Relaxed structures from a DFT study of a free-standing (111) film of 5 cation layers cut from monoclinic (P21/c) Hf0.5Zr0.5O2; Hf and Zr in alternate planes, at -3% biaxial strain, bare

They can include metastable forms, forms that only their symmetry keeps from distorting, and reference structures, such as a clean host or a free molecule. Many lattices were held, and may come from another functional. Learned potentials proposed many of the starting structures, and made any amorphous part.

A bulk crystal (2 Hf, 8 O and 2 Zr atoms), relaxed in r2SCAN+rVV10 with the lattice of the film's plane held:
12
Lattice="7.0761 0 0 -3.036 6.5137 0 3.4472 2.2549 2.8859" pbc="T T T"
O -0.075 1.275 0.127
O 2.492 0.484 0.507
O 4.661 2.585 0.633
O 1.333 3.873 0.89
Zr 6.524 2.906 1.321
Zr 2.781 2.448 1.386
Hf 4.705 6.332 1.507
Hf 0.948 5.863 1.571
O 6.14 4.914 1.99
O 2.826 6.166 2.21
O 4.989 8.277 2.404
O 7.599 7.488 2.768

A film (10 Hf, 40 O and 10 Zr atoms), relaxed in r2SCAN+rVV10:
60
Lattice="7.0761 0 0 -3.036 6.5137 0 0 0 27.8" pbc="T T F"
O -1.52 6.047 7
O -0.653 1.684 7.25
O 1.441 5.483 7.241
O 3.025 2.209 7.492
Zr 4.743 0.943 7.975
Zr 1.197 1.219 7.966
Hf -0.438 4.838 8.184
Hf 2.838 4.243 8.263
O 1 3.368 8.676
O 4.846 3.997 8.655
O 2.897 0.056 9.128
O 3.061 6.151 9.061
O 4.884 1.68 9.905
O 0.874 1.198 10.088
O 2.87 3.852 10.298
O -0.462 4.409 10.48
Zr 1.105 3.082 10.943
Zr 4.818 3.456 10.852
Hf 6.091 0.322 11.001
Hf -0.65 6.491 11.162
O -2.482 5.562 11.553
O 1.306 6.148 11.639
O -0.705 2.186 11.928
O 2.466 1.804 12.004
O 1.281 3.833 12.878
O 4.396 3.387 12.98
O -0.653 5.983 13.258
O 6.133 0.037 13.398
Zr 1.287 5.624 13.811
Zr -2.408 5.256 13.874
Hf 5.923 2.126 14.017
Hf 2.551 2.514 13.954
O 4.097 1.22 14.432
O 0.8 1.755 14.521
O -1.096 3.918 14.949
O 2.826 4.36 14.879
O -2.275 5.95 15.824
O 0.844 5.556 15.927
O 5.918 1.599 16.135
O 2.598 2.21 16.271
Zr 0.782 1.265 16.67
Zr 4.167 0.932 16.808
Hf -0.966 4.669 16.884
Hf 2.386 4.29 16.982
O 0.58 3.362 17.354
O 4.349 3.894 17.495
O 2.31 0.029 17.768
O 2.399 6.088 17.891
O 0.294 1.185 18.734
O 4.199 1.603 18.751
O 2.379 3.779 19.121
O -0.89 4.396 19.161
Zr 4.374 3.5 19.584
Zr 0.607 2.926 19.692
Hf 5.517 0.3 19.812
Hf -1.069 6.509 19.835
O 4.181 5.589 20.348
O 0.794 6.051 20.512
O 5.779 2.234 20.607
O 1.755 1.724 20.8

A film (10 Hf, 40 O and 10 Zr atoms), relaxed in r2SCAN+rVV10:
60
Lattice="7.0761 0 0 -3.036 6.5137 0 0 0 27.9" pbc="T T F"
O -1.217 6.012 7.009
O -0.433 1.374 7.318
O 1.638 5.366 7.277
O 3.277 2.151 7.517
Zr 1.463 1.158 8.002
Zr 4.927 0.808 8.053
Hf 2.987 4.116 8.323
Hf -0.234 4.813 8.263
O 1.111 3.253 8.684
O 4.987 4.133 8.748
O 3.065 0.066 9.203
O 2.843 5.86 9.398
O 5.295 1.733 9.848
O 0.953 1.052 10.105
O 3.067 3.3 10.264
O -0.244 4.421 10.508
Zr 4.991 3.432 10.899
Zr 1.209 2.989 10.988
Hf 6.193 0.345 11.133
Hf -0.601 6.414 11.221
O -2.467 5.449 11.594
O 4.341 0.064 11.834
O -0.592 2.284 12.019
O 2.067 1.542 12.346
O 1.773 4.027 12.674
O 4.39 3.261 12.998
O -0.532 5.424 13.178
O 6.273 0.121 13.424
Zr 1.357 5.66 13.844
Zr -2.399 5.197 13.894
Hf 2.565 2.593 14.028
Hf 5.876 2.118 14.075
O 3.993 1.164 14.489
O 0.701 2.339 14.7
O 2.851 4.507 14.944
O -1.567 3.748 15.248
O -1.866 6.231 15.586
O 0.755 5.484 15.924
O 5.939 1.191 16.041
O 2.617 2.345 16.325
Zr 0.753 1.368 16.704
Zr 4.087 0.928 16.782
Hf -1.047 4.788 16.932
Hf 2.244 4.342 17.025
O 0.395 3.378 17.412
O 4.182 4.446 17.624
O 2.248 0.196 17.838
O 2.01 6.059 18.052
O 4.406 1.903 18.542
O 0.143 1.199 18.748
O 2.26 3.669 19.118
O -0.971 4.539 19.249
Zr 4.246 3.656 19.625
Zr 0.425 2.977 19.706
Hf 5.356 0.461 19.84
Hf 1.743 0.089 19.887
O 3.959 5.67 20.406
O 0.601 6.377 20.555
O 5.61 2.382 20.663
O 1.47 1.783 20.891
